Relaxed point defects in Ga4SbAs3 (P3m1)

Each is one defect in a periodic cell, named by the atoms that it adds and removes. Nearby atoms may have rearranged, and its site needn't be the most stable one. Unless it was free, the lattice is the bulk crystal's, which may come from another functional.

One As vacancy (As20Ga28Sb7, charge -3), loosely relaxed in r2SCAN+rVV10:
55
Lattice="-8.1207 -7.0327 0 -10.1509 3.5164 0 0 0 -13.4217" pbc="T T T"
Ga -8.218 -4.7 -13.401
Ga -8.181 2.272 -13.34
Ga -14.387 -1.271 -13.157
Sb -7.766 -4.826 -10.815
Sb -12.089 -4.68 -10.806
Sb -10.217 -1.161 -10.822
Sb -6.124 -1.156 -10.804
Sb -2.008 -1.239 -10.809
Sb -8.075 2.683 -10.734
Sb -14.738 -1.406 -10.323
Ga -8.165 -2.441 -9.865
Ga -6.114 1.235 -9.854
Ga -9.987 -5.867 -9.833
Ga -4.088 -2.426 -9.782
Ga -12.327 -2.289 -9.784
Ga -10.007 1.209 -9.817
Ga -16.092 -2.263 -7.799
As -10.108 -5.806 -7.386
As -8.104 -2.281 -7.399
As -10.131 1.183 -7.36
As -6.078 1.161 -7.388
As -12.127 -2.329 -7.336
As -3.991 -2.314 -7.328
Ga -7.946 -4.701 -6.785
Ga -8.078 2.497 -6.752
Ga -12.177 -4.695 -6.613
Ga -14.274 -1.241 -6.576
Ga -10.129 -1.171 -6.576
Ga -6.041 -1.181 -6.61
Ga -2.001 -1.131 -6.603
As -8.063 -4.694 -4.212
As -8.086 2.376 -4.196
As -12.154 -4.678 -4.121
As -14.182 -1.159 -4.083
As -10.137 -1.18 -4.098
As -6.068 -1.17 -4.118
As -2.012 -1.174 -4.112
Ga -10.097 -5.838 -3.345
Ga -8.092 -2.355 -3.329
Ga -16.206 -2.326 -3.279
Ga -10.094 1.202 -3.33
Ga -6.081 1.2 -3.321
Ga -12.182 -2.324 -3.24
Ga -4.042 -2.347 -3.242
As -10.205 -5.875 -0.878
As -8.157 -2.344 -0.86
As -10.194 1.164 -0.861
As -16.332 -2.38 -0.819
As -4.106 -2.408 -0.752
As -12.275 -2.33 -0.754
As -6.13 1.184 -0.847
Ga -12.211 -4.716 -0.034
Ga -10.2 -1.194 -0.043
Ga -6.126 -1.18 -0.032
Ga -2.072 -1.203 -0.036

One As vacancy (As20Ga28Sb7, charge +1), loosely relaxed in r2SCAN+rVV10:
55
Lattice="-8.1207 -7.0327 0 -10.1509 3.5164 0 0 0 -13.4217" pbc="T T T"
Ga -12.097 -4.651 -13.403
Ga -6.125 -1.154 -13.409
Ga -2.049 -1.202 -13.387
Ga -10.186 -1.142 -13.378
Sb -14.237 -1.174 -10.85
Sb -12.144 -4.677 -10.768
Sb -8.091 -4.705 -10.843
Sb -10.153 -1.157 -10.757
Sb -2.045 -1.19 -10.764
Sb -6.114 -1.131 -10.772
Sb -8.115 2.402 -10.812
Ga -10.123 -5.87 -9.762
Ga -8.116 -2.362 -9.772
Ga -12.205 -2.324 -9.762
Ga -4.1 -2.346 -9.777
Ga -10.13 1.201 -9.762
Ga -6.081 1.219 -9.757
Ga -16.234 -2.302 -9.694
As -10.138 -5.857 -7.315
As -8.127 -2.357 -7.32
As -16.246 -2.34 -7.271
As -12.202 -2.332 -7.313
As -4.079 -2.348 -7.328
As -10.141 1.182 -7.31
As -6.1 1.188 -7.304
Ga -12.182 -4.696 -6.536
Ga -8.12 -4.704 -6.487
Ga -14.235 -1.179 -6.49
Ga -10.159 -1.186 -6.538
Ga -6.108 -1.185 -6.536
Ga -2.043 -1.192 -6.54
Ga -8.125 2.347 -6.482
As -12.164 -4.69 -4.073
As -10.152 -1.176 -4.071
As -6.101 -1.173 -4.072
As -2.047 -1.187 -4.076
As -8.136 -4.679 -4.001
As -14.197 -1.166 -4.009
As -8.12 2.324 -3.993
Ga -10.162 -5.88 -3.257
Ga -16.233 -2.33 -3.259
Ga -12.155 -2.348 -3.259
Ga -10.177 1.168 -3.269
Ga -6.049 1.172 -3.267
Ga -8.123 -2.307 -3.234
Ga -4.071 -2.313 -3.242
As -10.101 -5.9 -0.801
As -8.153 -2.355 -0.783
As -4.113 -2.374 -0.786
As -12.236 -2.307 -0.808
As -10.179 1.202 -0.818
As -5.992 1.212 -0.82
Ga -7.985 -4.766 -0.076
Ga -14.373 -1.258 -0.083
Ga -8.084 2.357 -0.038

One As vacancy (As20Ga28Sb7, charge -1), loosely relaxed in r2SCAN+rVV10:
55
Lattice="-8.1207 -7.0327 0 -10.1509 3.5164 0 0 0 -13.4217" pbc="T T T"
Ga -8.089 -4.664 -13.403
Ga -8.105 2.403 -13.281
Sb -7.699 -4.833 -10.758
Sb -12.085 -4.698 -10.814
Sb -14.621 -1.276 -10.755
Sb -10.217 -1.18 -10.834
Sb -1.995 -1.244 -10.821
Sb -6.169 -1.134 -10.825
Sb -8.047 2.778 -10.587
Ga -10.012 -5.9 -9.807
Ga -8.187 -2.464 -9.836
Ga -4.137 -2.376 -9.805
Ga -12.359 -2.325 -9.823
Ga -10.003 1.18 -9.811
Ga -6.133 1.211 -9.81
As -10.196 -5.844 -7.381
As -12.153 -2.377 -7.387
As -8.137 -2.319 -7.389
As -4.015 -2.337 -7.368
As -10.177 1.123 -7.371
As -6.102 1.096 -7.367
Ga -16.239 -2.405 -7.317
Ga -8.123 -4.704 -6.717
Ga -14.208 -1.213 -6.696
Ga -12.242 -4.721 -6.578
Ga -10.159 -1.201 -6.572
Ga -6.071 -1.233 -6.578
Ga -2.008 -1.158 -6.583
Ga -8.132 2.293 -6.633
As -8.106 -4.694 -4.189
As -14.21 -1.174 -4.173
As -12.17 -4.689 -4.1
As -10.15 -1.173 -4.1
As -6.087 -1.173 -4.104
As -2.012 -1.174 -4.104
As -8.105 2.33 -4.135
Ga -10.11 -5.838 -3.313
Ga -8.112 -2.357 -3.324
Ga -16.23 -2.337 -3.35
Ga -12.199 -2.321 -3.302
Ga -4.051 -2.349 -3.318
Ga -10.113 1.193 -3.277
Ga -6.086 1.193 -3.277
As -16.253 -2.332 -0.883
As -8.124 -2.319 -0.853
As -10.115 -5.826 -0.83
As -12.21 -2.311 -0.819
As -4.065 -2.319 -0.84
As -10.112 1.218 -0.796
As -6.101 1.219 -0.801
Ga -10.163 -1.162 -0.055
Ga -12.166 -4.686 -0.038
Ga -14.273 -1.165 -0.001
Ga -6.102 -1.151 -0.046
Ga -2.025 -1.167 -0.047

One As vacancy (As20Ga28Sb7, charge -2, atomic moments summing to 0.6 μB), loosely relaxed in r2SCAN+rVV10:
55
Lattice="-8.1207 -7.0327 0 -10.1509 3.5164 0 0 0 -13.4217" pbc="T T T"
Ga -8.125 -4.66 -13.372
Ga -14.245 -1.152 -13.391
Ga -8.119 2.428 -13.247
Sb -12.114 -4.69 -10.81
Sb -14.544 -1.305 -10.752
Sb -10.176 -1.171 -10.833
Sb -6.144 -1.151 -10.815
Sb -2.003 -1.216 -10.816
Sb -7.744 -4.847 -10.743
Sb -8.07 2.785 -10.533
Ga -8.165 -2.464 -9.851
Ga -10.013 -5.848 -9.846
Ga -4.094 -2.398 -9.841
Ga -12.3 -2.292 -9.843
Ga -10.009 1.199 -9.828
Ga -6.141 1.22 -9.832
As -10.205 -5.844 -7.397
As -12.136 -2.381 -7.39
As -8.129 -2.326 -7.393
As -4.01 -2.345 -7.384
As -10.185 1.113 -7.373
As -6.111 1.093 -7.375
Ga -16.236 -2.422 -7.322
Ga -8.127 -4.724 -6.733
Ga -14.205 -1.229 -6.715
Ga -12.247 -4.73 -6.591
Ga -10.153 -1.211 -6.571
Ga -6.065 -1.24 -6.595
Ga -2.015 -1.163 -6.595
Ga -8.145 2.279 -6.63
As -8.109 -4.698 -4.194
As -14.213 -1.18 -4.178
As -12.177 -4.691 -4.107
As -10.147 -1.171 -4.097
As -6.086 -1.174 -4.111
As -2.012 -1.176 -4.111
As -8.109 2.333 -4.127
Ga -10.118 -5.841 -3.314
Ga -8.11 -2.359 -3.319
Ga -4.049 -2.35 -3.321
Ga -16.232 -2.335 -3.324
Ga -12.196 -2.324 -3.303
Ga -10.114 1.196 -3.264
Ga -6.092 1.192 -3.268
As -16.256 -2.304 -0.854
As -8.128 -2.319 -0.851
As -4.073 -2.317 -0.85
As -10.133 -5.831 -0.839
As -12.208 -2.318 -0.829
As -10.122 1.223 -0.785
As -6.12 1.223 -0.789
Ga -12.177 -4.689 -0.03
Ga -10.166 -1.163 -0.048
Ga -6.106 -1.153 -0.034
Ga -2.041 -1.167 -0.037

One Sb vacancy (As21Ga28Sb6, charge +3), relaxed in r2SCAN+rVV10:
55
Lattice="-8.1207 -7.0327 0 -10.1509 3.5164 0 0 0 -13.4217" pbc="T T T"
Sb -12.148 -4.678 -10.829
Sb -10.247 -1.308 -10.82
Sb -6.1 -1.215 -10.821
Sb -1.866 -1.159 -10.825
Sb -14.288 -1.03 -10.828
Sb -8.133 2.374 -10.816
Ga -12.346 -2.357 -9.705
Ga -3.99 -2.201 -9.694
Ga -10.059 1.057 -9.698
Ga -6.071 1.166 -9.742
Ga -10.291 -5.954 -9.636
Ga -16.053 -2.404 -9.617
Ga -8.151 -2.143 -9.627
As -10.168 -5.866 -7.251
As -12.207 -2.347 -7.288
As -4.049 -2.333 -7.281
As -10.146 1.147 -7.285
As -6.091 1.165 -7.313
As -16.242 -2.356 -7.236
As -8.118 -2.348 -7.247
Ga -12.221 -4.692 -6.488
Ga -8.134 -4.711 -6.486
Ga -14.207 -1.169 -6.477
Ga -10.183 -1.197 -6.49
Ga -6.068 -1.173 -6.486
Ga -2.018 -1.212 -6.481
Ga -8.122 2.287 -6.489
As -12.185 -4.688 -4.045
As -8.113 -4.695 -4.033
As -14.2 -1.161 -4.036
As -10.157 -1.181 -4.047
As -6.071 -1.169 -4.04
As -2.006 -1.188 -4.037
As -8.109 2.326 -4.044
Ga -10.159 -5.864 -3.297
Ga -16.21 -2.351 -3.293
Ga -12.179 -2.34 -3.273
Ga -8.108 -2.319 -3.303
Ga -4.039 -2.329 -3.266
Ga -10.127 1.166 -3.268
Ga -6.078 1.178 -3.262
As -10.198 -5.88 -0.809
As -16.204 -2.367 -0.805
As -12.199 -2.338 -0.817
As -8.118 -2.291 -0.81
As -4.05 -2.321 -0.807
As -10.142 1.156 -0.808
As -6.095 1.18 -0.8
Ga -8.13 -4.696 -0.496
Ga -14.208 -1.153 -0.053
Ga -12.21 -4.679 -0.047
Ga -10.186 -1.198 -0.047
Ga -6.07 -1.172 -0.043
Ga -2.008 -1.206 -0.048
Ga -8.133 2.306 -0.037

One Sb vacancy (As21Ga28Sb6, charge -3), loosely relaxed in r2SCAN+rVV10:
55
Lattice="-8.1207 -7.0327 0 -10.1509 3.5164 0 0 0 -13.4217" pbc="T T T"
Ga -12.129 -4.725 -13.387
Ga -14.255 -1.213 -13.409
Ga -6.133 -1.199 -13.408
Ga -2.036 -1.132 -13.394
Ga -8.117 -4.697 -12.75
Sb -6.304 -1.365 -10.753
Sb -14.53 -1.189 -10.753
Sb -10.264 -1.242 -10.786
Sb -8.003 2.369 -10.773
Sb -11.878 -4.842 -10.729
Sb -1.957 -0.954 -10.741
Ga -8.395 -2.994 -9.992
Ga -6.76 -5.774 -9.925
Ga -9.281 -5.414 -9.876
Ga -12.404 -2.433 -9.864
Ga -10.116 1.141 -9.857
Ga -4.047 -2.292 -9.826
Ga -5.983 1.043 -9.791
As -10.064 -5.807 -7.411
As -16.272 -2.31 -7.394
As -12.2 -2.33 -7.369
As -8.13 -2.35 -7.404
As -10.132 1.178 -7.359
As -4.05 -2.316 -7.338
As -6.063 1.177 -7.325
Ga -12.119 -4.696 -6.564
Ga -2.005 -1.127 -6.569
Ga -8.118 2.381 -6.554
Ga -8.099 -4.661 -6.453
Ga -14.237 -1.184 -6.546
Ga -10.124 -1.199 -6.549
Ga -6.129 -1.199 -6.537
As -12.149 -4.687 -4.076
As -14.216 -1.165 -4.061
As -10.15 -1.176 -4.061
As -6.091 -1.178 -4.056
As -2.016 -1.152 -4.08
As -8.103 2.353 -4.068
As -8.103 -4.677 -4.013
Ga -10.138 1.187 -3.255
Ga -6.06 1.181 -3.257
Ga -10.123 -5.845 -3.196
Ga -16.23 -2.336 -3.195
Ga -12.184 -2.334 -3.243
Ga -8.119 -2.33 -3.189
Ga -4.043 -2.325 -3.239
As -10.069 -5.806 -0.753
As -12.188 -2.338 -0.774
As -4.058 -2.342 -0.769
As -10.145 1.208 -0.791
As -6.052 1.168 -0.785
As -8.145 -2.393 -0.743
As -16.311 -2.311 -0.749
Ga -10.149 -1.158 0
Ga -8.082 2.355 0

One Sb vacancy (As21Ga28Sb6, charge +1), loosely relaxed in r2SCAN+rVV10:
55
Lattice="-8.1207 -7.0327 0 -10.1509 3.5164 0 0 0 -13.4217" pbc="T T T"
Ga -12.216 -4.663 -13.39
Ga -10.188 -1.201 -13.376
Ga -6.064 -1.168 -13.364
Ga -1.99 -1.192 -13.379
Ga -14.202 -1.12 -13.409
Ga -8.136 2.32 -13.367
Sb -12.086 -4.792 -10.753
Sb -14.288 -1.023 -10.769
Sb -10.108 -1.395 -10.74
Sb -6.275 -1.298 -10.727
Sb -1.846 -0.993 -10.746
Sb -8.122 2.627 -10.74
Ga -9.737 -5.524 -9.762
Ga -6.469 -5.422 -9.756
Ga -8.151 -3.118 -9.773
Ga -12.331 -2.406 -9.764
Ga -4.009 -2.139 -9.757
Ga -10.027 1.059 -9.792
Ga -6.169 1.141 -9.729
As -10.114 -5.855 -7.319
As -12.223 -2.368 -7.318
As -8.129 -2.443 -7.344
As -16.289 -2.329 -7.317
As -4.046 -2.332 -7.317
As -10.133 1.12 -7.336
As -6.1 1.142 -7.297
Ga -10.159 -1.242 -6.555
Ga -12.18 -4.72 -6.531
Ga -14.24 -1.18 -6.532
Ga -6.109 -1.231 -6.538
Ga -2 -1.2 -6.537
Ga -8.138 2.319 -6.536
Ga -8.133 -4.727 -6.388
As -12.181 -4.695 -4.062
As -14.198 -1.165 -4.064
As -10.146 -1.183 -4.077
As -6.085 -1.181 -4.064
As -2.004 -1.186 -4.062
As -8.115 2.336 -4.063
As -8.115 -4.699 -3.956
Ga -10.168 -5.873 -3.266
Ga -16.197 -2.349 -3.266
Ga -12.171 -2.34 -3.267
Ga -8.111 -2.314 -3.269
Ga -4.042 -2.326 -3.263
Ga -10.128 1.168 -3.258
Ga -6.085 1.173 -3.256
As -10.207 -5.875 -0.789
As -16.184 -2.359 -0.788
As -12.198 -2.325 -0.795
As -8.115 -2.269 -0.789
As -4.041 -2.293 -0.786
As -10.136 1.158 -0.776
As -6.101 1.186 -0.769
Ga -8.125 -4.686 -0.519

One Sb vacancy (As21Ga28Sb6, charge -1), loosely relaxed in r2SCAN+rVV10:
55
Lattice="-8.1207 -7.0327 0 -10.1509 3.5164 0 0 0 -13.4217" pbc="T T T"
Ga -12.175 -4.641 -13.403
Ga -14.22 -1.105 -13.409
Ga -10.15 -1.125 -13.375
Ga -6.112 -1.111 -13.376
Ga -2.017 -1.076 -13.402
Ga -8.132 2.441 -13.395
Ga -8.13 -4.463 -13.238
Sb -12.113 -4.872 -10.754
Ga -8.108 -3.877 -10.789
Sb -9.939 -1.544 -10.763
Sb -6.385 -1.43 -10.755
Sb -14.229 -1.129 -10.755
Sb -1.899 -1.119 -10.745
Sb -8.159 2.532 -10.74
Ga -12.229 -2.467 -9.757
Ga -4.091 -2.24 -9.755
Ga -10.049 0.938 -9.79
Ga -9.785 -5.687 -9.748
Ga -16.553 -2.042 -9.719
Ga -6.21 1.044 -9.745
As -8.115 -2.388 -7.516
As -10.107 -5.841 -7.302
As -12.187 -2.359 -7.304
As -16.268 -2.313 -7.286
As -4.066 -2.315 -7.299
As -10.142 1.128 -7.324
As -6.108 1.145 -7.299
Ga -12.179 -4.716 -6.525
Ga -10.074 -1.255 -6.53
Ga -14.215 -1.169 -6.519
Ga -6.181 -1.243 -6.517
Ga -2.013 -1.174 -6.521
Ga -8.14 2.342 -6.524
Ga -8.122 -4.612 -6.442
As -10.152 -1.148 -4.061
As -6.085 -1.137 -4.053
As -12.176 -4.676 -4.042
As -8.118 -4.638 -3.998
As -14.206 -1.136 -4.038
As -2.01 -1.132 -4.036
As -8.125 2.395 -4.037
Ga -8.113 -2.276 -3.27
Ga -10.129 -5.808 -3.205
Ga -16.241 -2.278 -3.205
Ga -12.172 -2.315 -3.242
Ga -4.048 -2.29 -3.236
Ga -10.137 1.201 -3.232
Ga -6.097 1.214 -3.234
As -8.124 -2.209 -0.857
As -12.185 -2.271 -0.77
As -4.056 -2.243 -0.762
As -10.149 1.245 -0.756
As -6.098 1.255 -0.756
As -10.099 -5.734 -0.738
As -16.29 -2.215 -0.733

One Sb vacancy (As21Ga28Sb6, charge -2, atomic moments summing to 0.6 μB), loosely relaxed in r2SCAN+rVV10:
55
Lattice="-8.1207 -7.0327 0 -10.1509 3.5164 0 0 0 -13.4217" pbc="T T T"
Ga -12.178 -4.655 -13.381
Ga -14.206 -1.13 -13.384
Ga -2.026 -1.079 -13.369
Ga -8.129 2.415 -13.369
Ga -6.128 -1.152 -13.34
Ga -10.163 -1.12 -13.332
Ga -8.108 -4.511 -13.205
Ga -8.056 -3.987 -10.756
Sb -12.181 -4.853 -10.733
Sb -6.431 -1.528 -10.72
Sb -9.881 -1.441 -10.719
Sb -14.187 -1.128 -10.736
Sb -1.96 -0.969 -10.712
Sb -8.162 2.476 -10.718
Ga -12.16 -2.422 -9.799
Ga -4.09 -2.222 -9.781
Ga -16.505 -2.088 -9.781
Ga -10.165 1.018 -9.834
Ga -6.231 0.978 -9.775
Ga -9.818 -5.517 -9.742
As -8.116 -2.366 -7.53
As -10.108 -5.821 -7.297
As -16.263 -2.315 -7.309
As -12.168 -2.337 -7.33
As -4.073 -2.309 -7.311
As -10.149 1.147 -7.346
As -6.105 1.14 -7.316
Ga -12.182 -4.7 -6.544
Ga -8.107 -4.598 -6.468
Ga -14.213 -1.174 -6.543
Ga -10.061 -1.24 -6.542
Ga -6.189 -1.242 -6.523
Ga -2.017 -1.172 -6.54
Ga -8.133 2.345 -6.543
As -12.177 -4.675 -4.055
As -14.203 -1.137 -4.054
As -10.151 -1.145 -4.067
As -6.078 -1.141 -4.054
As -2.016 -1.131 -4.052
As -8.107 -4.648 -4.015
As -8.117 2.381 -4.049
Ga -8.111 -2.282 -3.257
Ga -10.126 -5.807 -3.202
Ga -16.229 -2.292 -3.202
Ga -12.171 -2.312 -3.242
Ga -4.045 -2.294 -3.221
Ga -10.141 1.207 -3.229
Ga -6.088 1.204 -3.217
As -12.176 -2.286 -0.773
As -8.144 -2.232 -0.84
As -10.159 1.243 -0.758
As -10.104 -5.745 -0.738
As -4.056 -2.264 -0.749
As -16.269 -2.245 -0.738
As -6.095 1.223 -0.741

One Ga vacancy (As21Ga27Sb7, charge -3), loosely relaxed in r2SCAN+rVV10:
55
Lattice="-8.1207 -7.0327 0 -10.1509 3.5164 0 0 0 -13.4217" pbc="T T T"
Ga -12.167 -4.707 -13.403
Ga -10.165 -1.18 -13.413
Ga -6.101 -1.161 -13.392
Ga -2.049 -1.184 -13.398
Ga -8.111 -4.697 -13.275
Ga -14.188 -1.163 -13.34
Ga -8.114 2.356 -13.262
Sb -12.126 -4.687 -10.769
Sb -14.545 -1.352 -10.758
Sb -10.167 -1.183 -10.774
Sb -2.02 -1.21 -10.758
Sb -6.141 -1.156 -10.749
Sb -7.747 -4.913 -10.645
Sb -8.082 2.761 -10.626
Ga -10.022 -5.82 -9.793
Ga -8.161 -2.505 -9.836
Ga -4.082 -2.448 -9.839
Ga -12.309 -2.256 -9.822
Ga -9.986 1.216 -9.816
Ga -6.161 1.247 -9.831
As -16.268 -2.352 -7.532
As -8.144 -2.363 -7.351
As -10.143 -5.859 -7.326
As -4.068 -2.364 -7.349
As -12.21 -2.323 -7.337
As -10.136 1.181 -7.337
As -6.107 1.186 -7.346
Ga -12.186 -4.696 -6.552
Ga -6.106 -1.184 -6.573
Ga -8.054 -4.748 -6.527
Ga -14.311 -1.233 -6.541
Ga -10.158 -1.18 -6.536
Ga -2.036 -1.194 -6.545
Ga -8.128 2.416 -6.531
As -12.178 -4.696 -4.069
As -8.111 -4.697 -4.052
As -14.223 -1.175 -4.061
As -10.152 -1.178 -4.059
As -6.1 -1.172 -4.084
As -2.032 -1.184 -4.064
As -8.12 2.35 -4.055
Ga -12.18 -2.341 -3.255
Ga -4.065 -2.332 -3.252
Ga -10.139 -5.86 -3.241
Ga -16.234 -2.339 -3.21
Ga -8.114 -2.343 -3.238
Ga -10.138 1.181 -3.229
Ga -6.09 1.182 -3.246
As -10.134 -5.857 -0.782
As -12.186 -2.351 -0.803
As -16.233 -2.324 -0.778
As -8.126 -2.339 -0.774
As -4.079 -2.333 -0.799
As -10.147 1.194 -0.766
As -6.102 1.196 -0.781

One Ga vacancy (As21Ga27Sb7, charge -1), loosely relaxed in r2SCAN+rVV10:
55
Lattice="-8.1207 -7.0327 0 -10.1509 3.5164 0 0 0 -13.4217" pbc="T T T"
Ga -12.162 -4.699 -13.414
Ga -8.079 -4.692 -13.359
Ga -14.269 -1.192 -13.402
Ga -6.099 -1.163 -13.419
Ga -2.023 -1.183 -13.42
Ga -8.094 2.316 -13.312
Sb -12.063 -4.702 -10.763
Sb -14.645 -1.292 -10.763
Sb -2.01 -1.262 -10.771
Sb -10.235 -1.176 -10.773
Sb -6.194 -1.127 -10.773
Sb -7.67 -4.855 -10.721
Sb -8.031 2.755 -10.696
Ga -8.207 -2.493 -9.795
Ga -4.172 -2.402 -9.763
Ga -12.395 -2.324 -9.765
Ga -9.983 1.203 -9.773
Ga -6.137 1.227 -9.775
Ga -9.985 -5.916 -9.748
As -16.255 -2.339 -7.543
As -10.12 -5.859 -7.307
As -8.144 -2.357 -7.329
As -4.076 -2.351 -7.311
As -12.225 -2.324 -7.314
As -10.123 1.184 -7.318
As -6.096 1.191 -7.318
Ga -12.176 -4.694 -6.537
Ga -8.03 -4.735 -6.518
Ga -14.322 -1.226 -6.523
Ga -10.163 -1.178 -6.53
Ga -6.114 -1.172 -6.538
Ga -2.029 -1.191 -6.534
Ga -8.115 2.437 -6.525
As -12.161 -4.69 -4.058
As -8.104 -4.692 -4.054
As -14.22 -1.171 -4.059
As -10.156 -1.178 -4.054
As -6.096 -1.168 -4.062
As -2.025 -1.18 -4.054
As -8.111 2.35 -4.06
Ga -16.231 -2.341 -3.258
Ga -12.191 -2.334 -3.25
Ga -8.116 -2.342 -3.255
Ga -4.064 -2.339 -3.253
Ga -10.13 1.182 -3.252
Ga -6.077 1.189 -3.261
Ga -10.124 -5.855 -3.249
As -10.118 -5.844 -0.775
As -16.251 -2.372 -0.83
As -12.203 -2.329 -0.776
As -8.126 -2.335 -0.788
As -4.064 -2.339 -0.78
As -10.128 1.187 -0.783
As -6.075 1.188 -0.794
Ga -10.168 -1.174 -0.003

One Ga vacancy (As21Ga27Sb7, charge -2, atomic moments summing to 0.6 μB), loosely relaxed in r2SCAN+rVV10:
55
Lattice="-8.1207 -7.0327 0 -10.1509 3.5164 0 0 0 -13.4217" pbc="T T T"
Ga -12.168 -4.701 -13.406
Ga -14.235 -1.181 -13.368
Ga -10.164 -1.176 -13.418
Ga -6.1 -1.167 -13.408
Ga -2.034 -1.181 -13.408
Ga -8.102 -4.695 -13.306
Ga -8.107 2.336 -13.293
Sb -12.092 -4.699 -10.759
Sb -14.57 -1.315 -10.752
Sb -10.205 -1.172 -10.774
Sb -2.015 -1.234 -10.762
Sb -6.167 -1.148 -10.764
Sb -7.711 -4.882 -10.68
Sb -8.053 2.757 -10.667
Ga -9.994 -5.866 -9.776
Ga -8.191 -2.494 -9.821
Ga -4.122 -2.417 -9.8
Ga -12.342 -2.296 -9.791
Ga -9.982 1.217 -9.799
Ga -6.147 1.234 -9.807
As -16.261 -2.346 -7.537
As -10.131 -5.861 -7.318
As -8.145 -2.359 -7.342
As -4.075 -2.359 -7.328
As -12.217 -2.327 -7.322
As -10.13 1.182 -7.329
As -6.104 1.189 -7.334
Ga -6.113 -1.179 -6.554
Ga -12.182 -4.7 -6.546
Ga -8.044 -4.742 -6.524
Ga -14.318 -1.232 -6.532
Ga -10.162 -1.18 -6.534
Ga -2.035 -1.195 -6.542
Ga -8.123 2.426 -6.526
As -12.17 -4.692 -4.064
As -8.11 -4.694 -4.054
As -14.221 -1.173 -4.06
As -10.154 -1.177 -4.057
As -6.097 -1.171 -4.071
As -2.029 -1.181 -4.061
As -8.115 2.35 -4.055
Ga -12.186 -2.336 -3.252
Ga -4.063 -2.337 -3.251
Ga -6.083 1.185 -3.252
Ga -10.133 -5.856 -3.246
Ga -16.234 -2.339 -3.236
Ga -8.116 -2.343 -3.248
Ga -10.135 1.182 -3.243
As -10.128 -5.846 -0.779
As -16.248 -2.345 -0.805
As -12.195 -2.335 -0.787
As -8.126 -2.342 -0.783
As -4.067 -2.338 -0.786
As -10.138 1.191 -0.778
As -6.088 1.189 -0.787

One interstitial As atom (As22Ga28Sb7, charge +1), loosely relaxed in r2SCAN+rVV10:
57
Lattice="-8.1207 -7.0327 0 -10.1509 3.5164 0 0 0 -13.4217" pbc="T T T"
Ga -12.214 -4.715 -13.418
Ga -14.286 -1.194 -13.369
Ga -10.17 -1.203 -13.399
Ga -6.103 -1.203 -13.405
Sb -8.205 -4.637 -10.872
Sb -8.059 2.097 -10.85
Sb -12.171 -4.741 -10.787
Sb -10.15 -1.211 -10.754
Sb -6.031 -1.239 -10.758
Sb -1.941 -1.163 -10.79
Sb -14.194 -1.221 -10.608
Ga -16.479 -2.584 -10.013
Ga -10.139 -5.861 -9.73
Ga -12.13 -2.441 -9.698
Ga -8.078 -2.346 -9.71
Ga -3.942 -2.288 -9.694
Ga -10.141 1.128 -9.696
Ga -6.006 1.103 -9.709
As -5.564 -4.445 -8.14
As -17.041 -2.862 -7.597
As -10.266 -5.769 -7.285
As -12.089 -2.392 -7.285
As -8.052 -2.322 -7.272
As -10.186 1.094 -7.26
As -6.109 1.144 -7.288
As -3.874 -2.099 -7.247
Ga -12.283 -4.697 -6.452
Ga -8.287 -4.641 -6.479
Ga -10.106 -1.227 -6.455
Ga -6.015 -1.179 -6.468
Ga -13.903 -0.974 -6.533
Ga -8.121 2.173 -6.455
Ga -1.894 -1.032 -6.438
As -14.219 -1.189 -4.096
As -12.194 -4.698 -4.012
As -8.124 -4.708 -4.038
As -10.165 -1.206 -4.01
As -6.086 -1.196 -4.025
As -2.014 -1.181 -4.006
As -8.114 2.304 -4.019
Ga -16.233 -2.363 -3.282
Ga -10.158 -5.867 -3.246
Ga -4.057 -2.368 -3.245
Ga -12.21 -2.345 -3.213
Ga -8.12 -2.347 -3.246
Ga -10.145 1.148 -3.235
Ga -6.073 1.147 -3.232
As -10.192 -5.868 -0.801
As -16.282 -2.359 -0.792
As -4.068 -2.358 -0.763
As -8.137 -2.338 -0.794
As -10.173 1.146 -0.789
As -6.098 1.146 -0.788
As -12.226 -2.341 -0.733
Ga -8.181 -4.698 -0.063
Ga -8.139 2.291 -0.055
Ga -2.033 -1.19 -0.002

One interstitial As atom (As22Ga28Sb7, charge +3), loosely relaxed in r2SCAN+rVV10:
57
Lattice="-8.1207 -7.0327 0 -10.1509 3.5164 0 0 0 -13.4217" pbc="T T T"
Sb -8.381 -4.591 -10.864
Sb -10.002 -0.986 -10.877
Sb -12.199 -4.695 -10.794
Sb -6.026 -1.431 -10.844
Sb -1.99 -1.153 -10.813
Sb -14.257 -1.117 -10.756
Sb -8.114 2.409 -10.799
Ga -11.936 -2.185 -9.762
Ga -8.155 -2.324 -9.681
Ga -16.509 -2.103 -9.745
Ga -6.12 0.858 -9.749
Ga -10.219 -5.92 -9.625
Ga -3.932 -2.303 -9.612
Ga -10.153 1.274 -9.615
As -14.229 -3.558 -9.278
As -12.188 -2.357 -7.311
As -8.153 -2.353 -7.268
As -16.27 -2.342 -7.294
As -6.11 1.13 -7.278
As -10.165 -5.882 -7.229
As -4.061 -2.336 -7.223
As -10.185 1.172 -7.224
Ga -12.191 -4.723 -6.474
Ga -8.162 -4.694 -6.463
Ga -14.225 -1.18 -6.487
Ga -10.157 -1.187 -6.456
Ga -6.12 -1.231 -6.462
Ga -8.148 2.316 -6.469
Ga -2.051 -1.187 -6.416
As -12.2 -4.679 -4.032
As -8.135 -4.696 -4.025
As -14.222 -1.179 -4.04
As -10.166 -1.165 -4.017
As -6.097 -1.179 -4.025
As -2.034 -1.17 -3.989
As -8.111 2.353 -4.031
Ga -10.175 -5.844 -3.259
Ga -4.057 -2.351 -3.253
Ga -16.245 -2.328 -3.257
Ga -12.193 -2.329 -3.256
Ga -8.125 -2.337 -3.275
Ga -10.134 1.198 -3.261
Ga -6.091 1.173 -3.263
As -10.185 -5.846 -0.792
As -4.051 -2.35 -0.79
As -16.261 -2.321 -0.789
As -12.19 -2.323 -0.785
As -8.126 -2.337 -0.823
As -10.139 1.206 -0.793
As -6.099 1.161 -0.796
Ga -12.224 -4.681 -0.068
Ga -8.159 -4.688 -0.072
Ga -10.146 -1.161 -0.093
Ga -6.091 -1.204 -0.066
Ga -8.101 2.357 -0.072
Ga -14.228 -1.194 -0.023
Ga -2.036 -1.175 -0.048
